Relaxed structures from a DFT study of interstitial H in amorphous In-Ga-Zn oxide (In:Ga:Zn = 3:1:1)

They can include metastable forms and reference structures, such as a clean host or a free molecule. Learned potentials proposed many of the starting structures, and made any amorphous part.

A periodic cell (Ga14HIn42O98Zn14, charge +1), relaxed in HSE06:
169
Lattice="12.9138 0 0 0 12.9138 0 0 0 12.9138" pbc="T T T"
In 5.001 7.414 0.037
In 4.852 10.725 0.122
O 3.785 12.532 0.186
Ga 5.107 0.881 0.447
O 11.274 1.796 0.353
Ga 9.396 1.408 0.454
O 4.022 2.502 0.477
O 8.731 9.609 0.53
O 1.14 5.922 0.602
In 1.962 2.402 0.661
O 11.682 8.347 0.658
O 11.31 4.846 1.011
Zn 2.394 9.091 0.99
In 0.011 12.702 0.985
O 8.544 6.052 1.17
O 1.09 10.811 1.248
O 5.999 5.142 1.261
Ga 2.817 5.889 1.312
O 6.408 11.749 1.264
O 6.211 8.341 1.605
O 11.335 11.246 1.634
Ga 11.788 3.037 1.683
In 12.441 6.612 1.707
O 3.639 7.452 1.691
Ga 12.533 9.674 1.721
O 6.085 1.55 1.801
O 1.787 0.623 1.998
O 0.671 3.197 2.034
O 3.839 10.194 1.99
O 1.02 8.307 2.127
O 8.942 1.072 2.178
In 5.141 3.473 2.167
In 7.475 10.045 2.151
O 3.194 4.445 2.338
Ga 7.297 0.197 2.468
In 2.728 11.8 2.522
O 12.052 0.725 2.732
In 7.033 6.596 2.659
In 9.724 4.981 2.779
O 8.39 11.614 3.113
O 10.799 3.283 3.196
In 4.635 8.633 3.191
In 10.291 12.539 3.194
O 8.322 8.45 3.41
O 11.016 6.536 3.462
O 11.985 9.289 3.465
O 0.756 6.054 3.627
O 7.925 5.084 3.725
In 1.77 4.066 3.804
In 0.794 0.832 3.922
Ga 1.342 7.837 3.873
In 10.273 8.425 4.103
O 6.035 10.003 4.078
O 1.155 11.588 4.113
O 5.279 3.328 4.157
O 5.632 7.031 4.154
O 6.683 0.599 4.255
O 3.083 7.85 4.389
O 3.79 12.426 4.363
O 2.382 2.093 4.48
Zn 4.372 1.683 4.702
O 10.858 11.135 4.754
Ga 12.623 10.469 4.873
O 9.968 0.863 4.971
In 5.793 11.843 5.01
Zn 6.778 4.249 5.053
Zn 8.152 1.403 5.207
O 0.152 3.718 5.167
In 12.163 5.63 5.158
In 11.203 2.542 5.258
O 0.657 8.761 5.311
In 7.637 9.227 5.343
In 4.066 6.3 5.378
H 5.927 7.668 5.532
O 10.441 4.558 5.599
O 2.809 4.674 5.671
O 12.87 1.195 5.873
In 2.374 11.543 5.884
O 9.418 8.362 5.981
O 8.026 3.147 6.148
O 7.758 11.146 6.12
Zn 1.411 2.498 6.226
In 9.804 11.909 6.335
O 5.612 5.259 6.388
O 6.134 8.127 6.409
O 5.042 1.872 6.563
O 2.934 9.727 6.577
O 0.201 11.117 6.566
O 0.317 6.446 6.725
Ga 1.673 8.333 6.837
O 4.947 11.743 6.921
In 4.306 3.817 7.221
Ga 9.496 4.321 7.163
O 3.095 7.101 7.189
O 8.304 0.545 7.257
Zn 1.786 5.264 7.314
In 4.711 9.638 7.509
O 2.152 12.774 7.488
Zn 6.789 6.56 7.573
In 6.95 2.179 7.682
O 2.637 2.518 7.65
O 10.634 2.786 7.653
In 0.053 0.094 7.786
O 10.871 0.06 7.759
O 10.38 10.407 7.842
In 3.949 0.667 7.984
O 8.21 5.318 7.974
Zn 9.52 8.718 7.974
Zn 12.354 9.978 8.02
In 7.039 11.868 8.092
O 0.704 8.566 8.385
Ga 9.711 1.326 8.52
O 10.815 5.188 8.534
O 6.436 9.971 8.495
O 3.227 4.894 8.726
In 12.511 6.624 8.724
O 5.692 3.403 8.806
O 0.53 4.519 8.801
O 5.876 0.569 8.869
Ga 11.819 3.592 8.982
Ga 3.753 6.732 8.98
O 8.078 7.873 8.986
O 5.604 6.553 9.226
O 10.925 7.867 9.192
O 0.099 1.886 9.299
O 8.35 2.372 9.254
O 4.173 8.752 9.338
O 12.562 11.513 9.338
In 1.972 3.018 9.56
In 9.328 6.321 9.608
In 10.402 11.606 9.633
O 8.322 11.808 9.732
Zn 6.485 4.896 9.819
O 3.47 1.441 10.119
In 6.375 8.629 10.062
O 10.387 0.777 10.228
O 2.388 7.088 10.193
In 5.554 1.99 10.394
In 2.495 9.172 10.529
Zn 9.175 3.155 10.769
O 11.194 3.49 10.794
O 8.197 4.958 10.823
O 2.197 11.306 10.762
O 12.553 6.292 10.946
Ga 0.371 11.111 10.987
O 10.506 10.048 11.076
In 12.068 1.412 11.226
In 11.616 8.256 11.303
O 0.524 9.304 11.329
Zn 2.71 0.122 11.416
O 5.836 3.788 11.479
In 1.573 5.771 11.483
O 6.194 10.34 11.517
In 7.409 12.004 11.545
O 2.12 3.739 11.553
O 10.03 6.828 11.633
O 6.721 7.418 11.807
O 6.134 0.695 11.853
Zn 4.056 4.035 12.034
Zn 11.206 5.146 11.952
O 12.146 12.153 12.02
O 1.066 1.097 12.244
O 3.657 9.056 12.362
O 3.653 5.843 12.513
O 8.658 2.902 12.648
O 9.048 12.639 12.633
In 7.438 4.586 12.758
In 8.58 7.71 12.785
In 10.239 10.954 12.861

A periodic cell (Ga14HIn42O98Zn14, charge +1), relaxed in r2SCAN:
169
Lattice="12.9138 0 0 0 12.9138 0 0 0 12.9138" pbc="T T T"
In 5.015 7.312 0.056
In 4.833 10.677 0.143
O 3.769 12.504 0.202
O 11.268 1.827 0.343
Ga 5.122 0.838 0.432
O 4.055 2.474 0.384
Ga 9.39 1.46 0.451
O 8.72 9.698 0.51
O 1.088 5.903 0.613
In 1.989 2.477 0.714
O 11.683 8.375 0.663
Zn 2.397 9.051 0.962
In 0.049 12.735 0.96
O 11.308 4.822 1.066
O 8.572 6.069 1.114
O 5.959 5.213 1.158
O 1.106 10.829 1.214
O 6.412 11.797 1.218
Ga 2.776 5.848 1.292
O 6.215 8.374 1.53
O 11.366 11.28 1.65
O 3.639 7.373 1.711
Ga 12.562 9.693 1.717
O 6.117 1.566 1.756
Ga 11.812 2.936 1.778
In 12.433 6.643 1.762
O 1.836 0.656 2.002
O 3.816 10.158 1.976
O 0.679 3.167 2.15
In 5.155 3.482 2.063
O 1.061 8.319 2.136
O 8.956 1.134 2.188
O 3.145 4.323 2.213
In 7.466 10.072 2.163
Ga 7.31 0.233 2.45
In 2.744 11.801 2.499
In 7.085 6.58 2.591
O 12.056 0.794 2.691
In 9.79 4.991 2.753
In 4.659 8.598 3.144
O 8.393 11.66 3.096
In 10.31 12.55 3.175
O 10.828 3.277 3.276
O 8.325 8.431 3.358
O 12.019 9.266 3.445
O 7.918 4.934 3.549
O 11.013 6.604 3.49
O 0.817 6.076 3.646
In 0.825 0.926 3.882
In 1.902 4.151 3.91
Ga 1.443 7.846 3.888
O 6.022 10.01 3.993
O 5.248 3.258 4.063
O 5.796 7.078 4.101
O 1.139 11.626 4.085
In 10.231 8.578 4.167
O 6.684 0.607 4.25
O 3.829 12.43 4.345
O 2.42 2.143 4.54
O 3.172 7.913 4.451
Zn 4.399 1.587 4.63
O 10.771 10.978 4.728
Zn 6.857 3.996 4.816
Ga 12.631 10.46 4.842
O 10.015 0.803 4.973
In 5.861 11.803 5.039
Zn 8.205 1.339 5.171
In 12.166 5.693 5.165
In 11.2 2.576 5.31
O 0.226 3.805 5.262
O 0.693 8.781 5.298
In 7.344 8.904 5.301
O 10.421 4.628 5.591
In 4.408 6.619 5.609
O 3.051 4.877 5.666
O 12.852 1.213 5.838
In 2.375 11.55 5.851
O 9.245 8.271 6.005
O 8.068 3.101 6.101
O 7.673 10.954 6.115
Zn 1.363 2.495 6.265
O 5.824 5.025 6.303
In 9.722 11.811 6.306
O 5.029 1.823 6.507
O 0.15 11.132 6.535
O 5.844 8.075 6.579
O 0.365 6.511 6.733
O 2.871 9.773 6.683
H 6.601 5.106 6.92
Ga 1.647 8.35 6.865
O 4.932 11.727 6.935
In 4.27 3.763 7.135
Ga 9.444 4.375 7.142
O 8.281 0.469 7.196
Zn 1.857 5.332 7.253
O 3.097 7.151 7.271
O 2.12 12.78 7.464
In 6.924 2.114 7.612
O 2.626 2.501 7.633
O 10.667 2.791 7.567
In 4.676 9.624 7.581
O 10.835 0.022 7.717
In 0.025 0.101 7.755
O 8.047 5.404 7.837
Zn 6.964 7.061 7.804
O 10.375 10.385 7.834
Zn 9.541 8.698 7.936
In 3.94 0.628 7.974
Zn 12.344 9.998 8.006
In 7.031 11.817 8.1
Ga 9.73 1.334 8.44
O 0.693 8.614 8.428
O 10.73 5.173 8.493
O 6.4 9.967 8.612
O 5.684 3.386 8.727
O 3.246 4.877 8.702
In 12.562 6.634 8.75
O 0.512 4.555 8.766
O 5.884 0.563 8.855
Ga 11.808 3.604 8.944
Ga 3.75 6.722 9.036
O 8.397 2.454 9.103
O 8.133 7.95 9.114
O 5.61 6.551 9.242
O 10.931 7.85 9.176
O 0.086 1.907 9.265
O 12.548 11.53 9.327
O 4.166 8.726 9.437
In 1.971 3.04 9.538
In 9.366 6.329 9.649
In 10.386 11.629 9.626
Zn 6.513 4.877 9.697
O 8.313 11.831 9.757
O 3.451 1.433 10.106
O 2.285 7.061 10.14
O 10.371 0.843 10.188
In 6.317 8.662 10.193
In 5.536 1.999 10.37
In 2.448 9.159 10.534
Zn 9.188 3.095 10.715
O 8.218 4.918 10.714
O 11.198 3.517 10.774
O 2.196 11.328 10.772
O 12.506 6.277 10.963
Ga 0.369 11.137 10.975
O 10.49 10.049 11.065
In 12.07 1.454 11.219
In 11.608 8.26 11.321
Zn 2.701 0.147 11.444
O 5.836 3.828 11.406
O 0.505 9.329 11.361
O 2.097 3.724 11.549
In 1.531 5.753 11.489
O 6.209 10.317 11.578
In 7.422 11.992 11.604
O 10.024 6.825 11.666
O 6.125 0.684 11.817
O 6.752 7.333 11.817
Zn 4.049 4.025 11.96
Zn 11.189 5.122 12.014
O 12.128 12.182 11.997
O 1.068 1.131 12.28
O 3.647 8.991 12.358
O 3.594 5.819 12.471
O 8.638 2.922 12.586
O 9.078 12.684 12.637
In 7.45 4.659 12.665
In 8.592 7.783 12.803
In 10.281 10.996 12.853

A periodic cell (Ga14HIn42O98Zn14, charge +1), relaxed in HSE06:
169
Lattice="12.9138 0 0 0 12.9138 0 0 0 12.9138" pbc="T T T"
In 4.992 7.367 0.048
In 4.857 10.704 0.168
O 3.793 12.515 0.162
O 11.238 1.794 0.344
Ga 5.112 0.862 0.412
Ga 9.366 1.427 0.425
O 4.03 2.481 0.403
O 8.753 9.644 0.55
O 1.127 5.941 0.595
In 1.976 2.451 0.708
O 11.704 8.396 0.655
In 0.087 12.675 0.943
O 11.287 4.971 1.034
Zn 2.391 9.061 1.009
O 8.518 6.066 1.065
O 5.973 5.144 1.176
Ga 2.8 5.85 1.294
O 1.101 10.797 1.264
O 6.4 11.754 1.284
O 6.215 8.356 1.54
O 11.368 11.308 1.64
In 12.45 6.645 1.726
O 3.608 7.41 1.699
O 6.099 1.543 1.755
Ga 12.528 9.684 1.759
Ga 11.838 2.648 1.91
O 1.825 0.607 2.011
O 3.829 10.167 1.998
O 0.675 3.153 2.115
In 5.142 3.462 2.081
O 8.948 1.089 2.162
O 3.153 4.342 2.237
O 1.018 8.322 2.183
In 7.481 10.044 2.172
Ga 7.296 0.196 2.449
In 9.828 4.974 2.622
In 7.079 6.547 2.585
In 2.737 11.771 2.553
O 12.078 0.811 2.685
In 4.67 8.576 3.148
O 8.402 11.633 3.097
In 10.296 12.55 3.186
O 10.836 3.284 3.271
O 8.295 8.398 3.391
O 8.011 4.968 3.545
O 11.038 6.551 3.492
O 11.918 9.299 3.482
O 0.841 6.057 3.65
In 0.848 0.888 3.908
In 1.91 4.14 3.907
Ga 1.449 7.823 3.906
O 5.695 6.953 4.016
O 6.025 9.979 4.018
O 5.302 3.248 4.063
In 10.215 8.412 4.147
O 1.135 11.623 4.11
O 6.673 0.573 4.246
O 3.809 12.401 4.37
O 2.43 2.129 4.522
O 3.173 7.937 4.462
Zn 4.42 1.605 4.65
O 10.853 11.159 4.75
Zn 6.898 4.051 4.801
Ga 12.611 10.469 4.864
O 9.991 0.863 4.95
In 5.836 11.786 5.022
In 12.188 5.644 5.139
Zn 8.174 1.352 5.179
O 0.239 3.77 5.227
In 11.19 2.576 5.328
O 0.688 8.782 5.29
In 7.395 8.975 5.332
O 10.468 4.597 5.643
In 4.398 6.611 5.594
O 3.057 4.868 5.667
O 12.849 1.208 5.834
In 2.363 11.537 5.878
O 9.271 8.293 6.001
O 8.054 3.114 6.116
O 7.696 10.99 6.106
Zn 1.379 2.478 6.253
O 5.825 5.032 6.311
In 9.735 11.85 6.313
O 5.025 1.839 6.527
O 5.87 8.083 6.523
O 0.182 11.119 6.555
O 0.344 6.475 6.714
O 2.873 9.78 6.709
H 6.594 5.1 6.928
Ga 1.648 8.358 6.857
O 4.949 11.721 6.926
In 4.271 3.78 7.149
O 8.274 0.489 7.193
Ga 9.458 4.379 7.165
Zn 1.857 5.343 7.249
O 3.103 7.164 7.26
O 2.121 12.819 7.439
In 6.929 2.133 7.623
O 2.625 2.527 7.638
O 10.648 2.795 7.619
In 4.692 9.612 7.556
O 10.838 0.046 7.716
In 0.021 0.093 7.752
O 8.066 5.413 7.843
Zn 6.954 7.062 7.795
O 10.377 10.407 7.826
Zn 9.549 8.716 7.944
In 3.937 0.647 7.968
Zn 12.347 9.988 8.012
In 7.018 11.836 8.064
O 0.663 8.566 8.395
Ga 9.721 1.331 8.473
O 10.719 5.178 8.533
O 6.411 9.98 8.576
O 5.684 3.393 8.727
O 3.238 4.898 8.693
In 12.519 6.62 8.718
O 5.872 0.567 8.847
O 0.497 4.553 8.771
Ga 11.803 3.602 8.973
Ga 3.753 6.737 9.027
O 8.12 7.964 9.102
O 8.37 2.412 9.151
O 5.604 6.561 9.217
O 10.919 7.854 9.168
O 0.088 1.906 9.29
O 12.544 11.533 9.314
O 4.181 8.762 9.426
In 1.957 3.052 9.533
In 9.343 6.349 9.646
In 10.391 11.624 9.621
Zn 6.491 4.892 9.714
O 8.319 11.844 9.7
O 3.453 1.445 10.091
O 10.389 0.811 10.197
O 2.358 7.092 10.197
In 6.314 8.716 10.176
In 5.527 2.003 10.352
In 2.489 9.18 10.567
Zn 9.18 3.137 10.719
O 8.198 4.946 10.738
O 11.189 3.512 10.791
O 2.188 11.327 10.754
O 12.52 6.3 10.941
Ga 0.365 11.126 10.952
O 10.506 10.072 11.072
In 12.065 1.444 11.232
In 11.614 8.273 11.31
O 0.513 9.325 11.314
Zn 2.71 0.141 11.42
O 5.821 3.812 11.399
O 2.1 3.75 11.527
In 1.537 5.774 11.481
In 7.415 12.037 11.515
O 10.014 6.872 11.634
O 6.213 10.371 11.571
O 6.137 0.715 11.812
O 6.706 7.413 11.797
Zn 4.043 4.034 11.977
Zn 11.198 5.156 12.004
O 12.154 12.17 11.998
O 1.065 1.125 12.287
O 3.66 9.04 12.384
O 3.631 5.83 12.492
O 8.62 2.901 12.585
O 9.048 12.65 12.613
In 7.425 4.611 12.674
In 8.558 7.767 12.768
In 10.26 10.98 12.867

A periodic cell (Ga14HIn42O98Zn14, charge +1), relaxed in r2SCAN:
169
Lattice="12.9138 0 0 0 12.9138 0 0 0 12.9138" pbc="T T T"
In 4.741 10.607 0.097
O 3.734 12.469 0.233
O 8.62 9.736 0.349
Ga 5.105 0.801 0.41
O 11.318 1.829 0.445
O 4.066 2.431 0.406
Zn 1.922 9.384 0.402
Ga 9.42 1.481 0.503
O 1.12 5.907 0.622
O 11.698 8.342 0.736
In 2.002 2.451 0.768
O 11.37 4.882 0.985
O 8.468 6.137 1.028
In 12.873 12.838 1.016
O 6.441 11.749 1.119
O 5.941 5.124 1.179
O 0.999 10.915 1.213
Ga 2.797 5.67 1.253
O 6.094 8.391 1.476
O 6.131 1.502 1.729
Ga 11.784 3.187 1.714
O 11.293 11.222 1.683
In 12.411 6.593 1.793
O 3.536 7.272 1.791
H 2.682 7.811 1.812
Ga 12.513 9.71 1.766
O 3.743 10.111 1.904
O 1.812 0.649 2.031
In 5.217 3.412 2.114
O 1.215 8.369 2.062
In 7.457 10.033 2.11
O 8.964 1.16 2.25
O 0.656 3.19 2.163
O 3.16 4.214 2.238
Ga 7.334 0.2 2.411
In 2.784 11.805 2.449
In 7.049 6.568 2.511
O 12.08 0.632 2.855
O 8.396 11.624 3.038
In 4.653 8.685 3.147
In 10.3 12.503 3.219
O 10.88 3.262 3.32
O 8.343 8.448 3.306
O 12.127 9.217 3.49
In 9.742 4.942 3.605
O 7.765 4.952 3.627
O 0.805 6.117 3.646
O 11.025 6.62 3.634
In 1.878 4.119 3.925
Ga 1.404 7.917 3.878
In 0.888 0.81 3.954
O 5.782 7.132 4.034
O 6.056 10.057 3.97
O 5.27 3.261 4.115
O 6.756 0.621 4.211
In 10.242 8.663 4.17
O 1.254 11.537 4.176
O 3.925 12.481 4.223
O 3.154 7.978 4.424
Zn 4.418 1.592 4.634
O 2.432 2.116 4.552
O 10.782 10.91 4.748
Zn 8.264 1.519 4.942
Ga 12.698 10.429 4.934
O 10.018 0.787 5.021
Zn 6.708 4.204 5.052
In 5.959 11.846 5.056
In 11.339 2.502 5.329
O 0.241 3.812 5.33
In 12.256 5.743 5.27
In 7.327 8.888 5.282
O 0.663 8.711 5.376
In 4.352 6.616 5.548
O 10.436 4.643 5.643
O 2.976 4.85 5.657
In 2.646 11.552 5.828
O 0.03 1.165 5.878
O 8.095 3.115 6.04
O 9.233 8.314 5.969
O 7.672 11.003 6.17
Zn 1.446 2.466 6.293
In 9.758 11.829 6.334
O 5.721 5.236 6.398
O 5.104 1.831 6.501
O 5.838 8.095 6.551
O 0.065 11.036 6.643
O 2.831 9.747 6.737
O 4.746 11.717 6.777
O 0.397 6.536 6.854
Ga 1.636 8.327 6.938
In 4.368 3.807 7.146
Ga 9.496 4.223 7.297
Zn 1.9 5.294 7.303
O 3.074 7.102 7.273
O 8.417 0.455 7.393
O 2.17 12.765 7.421
O 10.92 2.767 7.491
In 4.689 9.611 7.528
In 7.019 2.094 7.579
O 2.726 2.496 7.646
Zn 6.79 6.628 7.566
O 10.948 12.912 7.738
In 0.115 12.903 7.771
In 3.992 0.638 7.948
O 8.286 5.475 7.866
Zn 9.424 8.718 7.913
O 10.27 10.41 7.9
Zn 12.245 9.913 8.107
In 7.205 11.808 8.253
Ga 9.889 1.375 8.382
O 10.852 5.123 8.571
O 0.783 8.665 8.58
O 3.322 4.825 8.746
O 6.287 10.096 8.657
O 5.956 0.538 8.807
O 8.704 2.79 8.806
O 5.797 3.327 8.752
O 0.624 4.55 8.838
In 12.556 6.596 8.824
Ga 11.94 3.573 8.975
Ga 3.775 6.681 9.025
O 8.062 7.939 9.034
O 10.973 7.911 9.129
O 5.623 6.503 9.237
O 0.162 1.885 9.318
O 4.154 8.669 9.368
O 12.547 11.474 9.399
In 2.061 3.013 9.562
In 9.345 6.354 9.565
In 10.393 11.67 9.669
Zn 6.519 4.854 9.762
O 8.344 11.698 9.992
O 3.487 1.375 10.108
O 2.307 7.001 10.142
In 6.315 8.598 10.072
O 10.347 0.914 10.176
In 2.347 9.133 10.296
In 5.559 1.935 10.37
Zn 9.237 3.128 10.661
O 8.244 4.925 10.733
O 11.275 3.503 10.804
O 2.153 11.295 10.817
O 12.535 6.31 10.996
O 10.68 10.079 11.101
Ga 0.324 11.125 11.069
In 12.086 1.476 11.245
O 5.882 3.755 11.428
In 11.63 8.245 11.376
Zn 2.672 0.132 11.451
In 1.55 5.712 11.492
O 2.155 3.702 11.584
O 10.017 6.859 11.6
O 0.593 9.313 11.593
O 6.113 10.213 11.563
O 6.094 0.586 11.799
O 6.664 7.315 11.754
In 7.387 11.839 11.829
Zn 4.109 3.979 11.989
Zn 11.171 5.148 11.975
O 12.099 12.24 12.04
O 1.078 1.134 12.308
O 3.501 8.951 12.281
O 8.675 2.881 12.529
O 3.643 5.788 12.488
In 7.493 4.633 12.7
In 8.509 7.776 12.691
O 9.086 12.704 12.712
In 4.922 7.406 12.869
In 10.265 11.008 12.857

A periodic cell (Ga14HIn42O98Zn14, charge +1), relaxed in HSE06:
169
Lattice="12.9138 0 0 0 12.9138 0 0 0 12.9138" pbc="T T T"
In 4.75 10.629 0.108
O 3.724 12.468 0.208
O 8.624 9.646 0.344
Ga 5.061 0.82 0.378
O 4.021 2.432 0.435
Zn 1.856 9.391 0.354
Ga 9.42 1.471 0.515
O 11.298 1.863 0.457
O 1.14 5.924 0.628
O 11.733 8.327 0.746
In 1.977 2.431 0.798
O 8.385 6.157 0.92
O 11.396 4.901 1.002
In 12.868 12.814 1.01
O 6.47 11.695 1.089
O 5.983 4.971 1.189
Ga 2.804 5.688 1.299
O 0.992 10.91 1.251
O 6.088 8.377 1.466
O 6.1 1.447 1.709
Ga 11.771 3.204 1.736
O 11.291 11.201 1.672
In 12.43 6.591 1.804
O 3.487 7.335 1.762
H 2.635 7.86 1.801
Ga 12.497 9.697 1.806
O 3.798 10.14 1.934
O 1.799 0.617 2.052
In 5.182 3.349 2.126
O 1.185 8.389 2.088
In 7.479 9.964 2.104
O 0.646 3.182 2.171
O 8.941 1.155 2.257
O 3.149 4.229 2.281
Ga 7.329 0.148 2.363
In 7.018 6.507 2.452
In 2.755 11.772 2.451
O 12.069 0.598 2.832
O 8.427 11.585 2.95
In 4.672 8.657 3.146
In 10.3 12.48 3.233
O 10.886 3.275 3.355
O 8.327 8.44 3.396
O 12.075 9.216 3.527
O 7.798 4.979 3.627
O 0.803 6.107 3.647
In 9.754 4.935 3.706
O 11.029 6.603 3.696
In 1.853 4.083 3.933
O 5.598 6.918 3.85
Ga 1.416 7.902 3.883
In 0.852 0.769 3.957
O 6.063 10.027 3.992
O 5.253 3.188 4.104
O 6.777 0.57 4.157
In 10.232 8.619 4.223
O 1.23 11.523 4.245
O 3.919 12.46 4.208
O 3.154 7.988 4.42
Zn 4.36 1.566 4.649
O 2.387 2.082 4.552
Zn 8.268 1.552 4.81
O 10.783 10.96 4.77
O 10.012 0.813 5.017
Zn 6.689 4.162 4.982
Ga 12.677 10.393 4.972
In 5.954 11.848 5.031
O 0.232 3.794 5.341
In 12.284 5.729 5.29
In 11.34 2.497 5.374
O 0.685 8.692 5.373
In 7.409 9.028 5.357
In 4.31 6.552 5.467
O 10.454 4.638 5.702
O 2.949 4.819 5.654
In 2.726 11.535 5.792
O 0.01 1.124 5.87
O 8.056 3.086 5.985
O 9.268 8.391 6.057
O 7.68 11.094 6.126
Zn 1.429 2.409 6.305
O 5.674 5.169 6.329
O 5.879 8.047 6.417
In 9.771 11.882 6.353
O 5.069 1.803 6.509
O 2.887 9.744 6.694
O 12.851 10.864 6.728
O 4.764 11.695 6.762
O 0.397 6.541 6.862
Ga 1.68 8.35 6.929
In 4.348 3.772 7.148
O 3.116 7.102 7.245
Zn 1.912 5.312 7.309
Ga 9.526 4.264 7.363
Zn 6.711 6.493 7.404
O 2.155 12.744 7.356
O 8.441 0.475 7.476
In 7.03 2.074 7.534
O 10.985 2.826 7.537
In 4.752 9.558 7.452
O 10.985 0.061 7.723
O 2.703 2.488 7.667
In 0.105 12.736 7.697
O 8.347 5.614 7.81
In 3.968 0.618 7.947
Zn 9.383 8.783 8.033
O 10.067 10.543 7.971
Zn 12.16 9.766 8.24
In 7.239 11.799 8.278
Ga 9.928 1.426 8.377
O 6.472 9.963 8.45
O 10.855 5.199 8.639
O 0.938 8.639 8.614
O 8.746 2.886 8.732
O 5.828 3.308 8.715
O 3.35 4.837 8.727
O 5.941 0.509 8.78
In 12.581 6.627 8.831
O 0.638 4.61 8.858
Ga 11.974 3.613 9.034
Ga 3.822 6.697 8.992
O 5.68 6.524 9.132
O 11.176 8.133 9.066
O 4.211 8.73 9.319
O 0.17 1.983 9.424
O 8.278 8.086 9.448
O 12.489 11.442 9.391
In 2.061 3.035 9.578
In 9.304 6.323 9.601
In 10.357 11.72 9.709
Zn 6.455 4.859 9.783
In 6.332 8.656 10.046
O 8.312 11.748 10.046
O 3.483 1.369 10.085
O 10.339 0.968 10.175
In 5.543 1.921 10.323
O 2.5 7.03 10.251
In 2.384 9.165 10.255
Zn 9.248 3.129 10.648
O 8.2 4.914 10.736
O 11.257 3.548 10.833
O 2.11 11.315 10.757
O 12.596 6.365 10.994
O 10.732 10.127 11.143
Ga 0.288 11.129 11.051
In 12.084 1.509 11.272
Zn 2.646 0.127 11.435
O 5.847 3.728 11.388
In 11.652 8.275 11.395
In 1.599 5.75 11.508
O 6.065 10.282 11.503
O 2.169 3.742 11.572
O 10.068 6.862 11.565
O 0.609 9.33 11.582
O 6.551 7.359 11.713
O 6.069 0.618 11.787
In 7.353 11.881 11.851
Zn 4.108 3.985 12.033
Zn 11.22 5.186 11.987
O 12.111 12.282 12.031
O 1.078 1.151 12.336
O 3.482 9.027 12.279
O 8.652 2.833 12.502
In 8.447 7.744 12.536
O 3.681 5.785 12.562
In 7.476 4.553 12.699
O 9.082 12.691 12.733
In 4.852 7.483 12.844
In 10.211 10.975 12.895
